Relaxed structures from a DFT study of a vacancy of Zr in ZrSiO4 (I41/amd)

They can include metastable forms, forms that only their symmetry keeps from distorting, and reference structures, such as a clean host or a free molecule. Many lattices were held, and may come from another functional. Learned potentials proposed many of the starting structures, and made any amorphous part.

A supercell with the defect (120 O, 30 Si and 29 Zr atoms, charge -3, net moment 1 μB), relaxed in HSE06:
179
Lattice="-9.9342 3.3114 -8.982 3.3114 9.9342 8.982 9.9342 -3.3114 -8.982" pbc="T T T"
O 0.001 0.557 -16.834
Si -0.003 1.685 -15.719
O -1.216 1.662 -14.616
O 1.212 1.664 -14.615
Zr -3.307 1.635 -14.214
O 3.365 -0.41 -13.759
O -0.017 3.757 -13.15
Zr 0 1.641 -12.73
O -4.525 1.674 -12.294
O -2.088 1.661 -12.304
O 2.093 1.663 -12.295
O 2.084 4.89 -11.686
Zr 6.637 -1.661 -11.233
Si -3.301 1.657 -11.225
Si 3.312 1.667 -11.224
Zr 0.004 4.98 -11.241
O -0.002 0.445 -10.794
O -6.624 2.866 -10.833
O 0.002 2.884 -10.799
O 3.317 6.912 -10.364
O 3.313 0.441 -10.153
O -3.263 2.883 -10.162
O 3.311 2.874 -10.141
Zr 3.314 5.031 -9.795
Si 0 1.665 -9.725
Si 6.616 1.661 -9.732
Zr -3.311 4.964 -9.734
O 5.391 -1.657 -9.299
O 7.811 -1.632 -9.328
O -5.392 4.955 -9.309
O -1.201 4.975 -9.321
O 1.245 4.996 -9.286
O 5.382 4.994 -9.286
O 1.221 1.657 -8.652
O 5.398 1.658 -8.656
O -1.21 1.659 -8.642
O 1.101 8.26 -8.606
Si 6.618 -1.649 -8.231
Zr -3.322 1.653 -8.228
Zr 3.308 1.652 -8.243
Si -6.619 4.968 -8.24
Si 0.006 4.97 -8.231
O 3.312 -0.432 -7.816
O 3.31 3.732 -7.798
O -3.298 3.754 -7.817
O -3.31 6.178 -7.816
O 3.301 6.21 -7.742
O 6.624 -0.423 -7.16
O 0.003 3.739 -7.17
O 6.612 3.738 -7.164
O -6.626 6.193 -7.171
O -6.605 3.772 -7.145
O -0.025 6.158 -7.13
O 6.652 6.157 -7.131
Zr 0.132 8.283 -6.798
Zr -0.014 1.658 -6.724
Zr 6.627 1.656 -6.731
Si 3.309 4.886 -6.685
Si -3.315 4.966 -6.737
O -4.548 1.656 -6.35
O -2.105 1.657 -6.303
O 2.094 1.66 -6.317
O 4.528 1.655 -6.321
O 8.706 1.704 -6.302
O -4.519 8.271 -6.303
O -2.074 8.278 -6.347
O 1.967 8.252 -6.073
O 4.655 8.252 -6.078
O -2.104 4.946 -5.653
O 8.729 4.945 -5.656
O -4.529 4.984 -5.659
O 4.541 4.965 -5.658
O 2.081 4.953 -5.65
Si -3.354 1.658 -5.255
Si -3.271 8.272 -5.257
Si 3.312 1.662 -5.241
Si 9.934 1.666 -5.242
Zr -6.633 4.942 -5.244
Zr -0.026 4.978 -5.226
Zr 6.649 4.987 -5.228
Si 3.312 8.27 -5.236
O 0 0.446 -4.821
O 6.624 0.441 -4.822
O -0.005 2.874 -4.841
O 6.611 2.876 -4.818
O -6.624 7.045 -4.85
O -0.065 7.018 -4.764
O 6.687 7.026 -4.769
O -0.051 9.52 -4.773
O 3.312 0.443 -4.171
O -3.355 2.877 -4.174
O 3.332 2.888 -4.176
O 9.94 2.874 -4.154
O -3.27 7.057 -4.17
O -3.291 9.487 -4.173
O 3.311 7.05 -4.109
O 3.311 9.491 -4.116
Si -6.616 8.249 -3.761
Si -0.005 1.668 -3.736
Si 6.618 1.656 -3.744
Zr -3.319 4.963 -3.741
Zr 3.307 4.988 -3.706
Zr 9.958 4.972 -3.735
Si -0.01 8.272 -3.746
Si 6.637 8.278 -3.747
O -1.229 4.922 -3.307
O 1.211 4.94 -3.308
O 7.841 4.941 -3.311
O -5.403 4.992 -3.317
O 5.401 4.963 -3.327
O 5.403 1.645 -2.666
O -1.256 1.707 -2.714
O 1.247 1.711 -2.714
O 7.84 1.666 -2.671
O -5.383 8.197 -2.707
O 1.208 8.267 -2.66
O 5.415 8.284 -2.664
O -1.218 8.281 -2.644
O 7.841 8.279 -2.643
Zr -3.304 8.291 -2.26
Zr 3.312 8.285 -2.258
Zr 3.287 1.647 -2.25
Si -0.007 4.922 -2.226
Si 6.615 4.96 -2.244
O -3.3 10.371 -1.854
O 9.934 3.75 -1.847
O -3.334 3.759 -1.83
O 3.327 3.756 -1.822
O -3.313 6.194 -1.821
O 3.314 6.184 -1.804
O 9.932 6.178 -1.849
O 6.582 3.735 -1.18
O -0.008 6.174 -1.182
O 6.582 6.188 -1.183
O 0.038 10.362 -1.181
O -0.002 3.727 -1.134
Zr 0 8.271 -0.756
Zr 6.625 8.272 -0.76
Zr -0.004 1.505 -0.679
Si 3.315 4.964 -0.734
Si 9.91 4.964 -0.744
Si -3.284 11.585 -0.748
O 2.121 1.675 -0.352
O -2.108 8.277 -0.333
O 2.094 8.274 -0.325
O 4.529 8.288 -0.328
O 8.604 4.97 0.225
O -1.98 11.596 0.222
O -2.106 4.976 0.33
O 2.098 4.975 0.337
O 4.528 4.964 0.343
O -4.41 11.56 0.371
Zr -0.002 4.952 0.74
Zr 6.637 4.967 0.757
Si -3.317 8.278 0.754
Si 3.313 8.28 0.751
O -0.004 7.064 1.155
O 6.614 7.07 1.163
O 0.002 9.488 1.163
O -0.004 2.991 1.278
O 3.32 7.063 1.827
O 9.914 7.089 1.844
O 3.312 9.5 1.825
Zr 3.317 4.963 2.249
Si 0.004 8.272 2.239
Si 6.626 8.283 2.242
Zr -3.442 11.591 2.181
O 1.228 5.008 2.681
O 1.224 8.278 3.308
O 5.406 8.282 3.311
O 7.836 8.293 3.324
Zr 3.315 8.278 3.761
O 3.323 6.166 4.159
O -0.025 10.373 4.806
Zr 6.611 8.278 5.241
O 2.1 8.257 5.619
O 4.532 8.256 5.619
Si 3.316 8.26 6.748
O 3.313 9.608 7.577
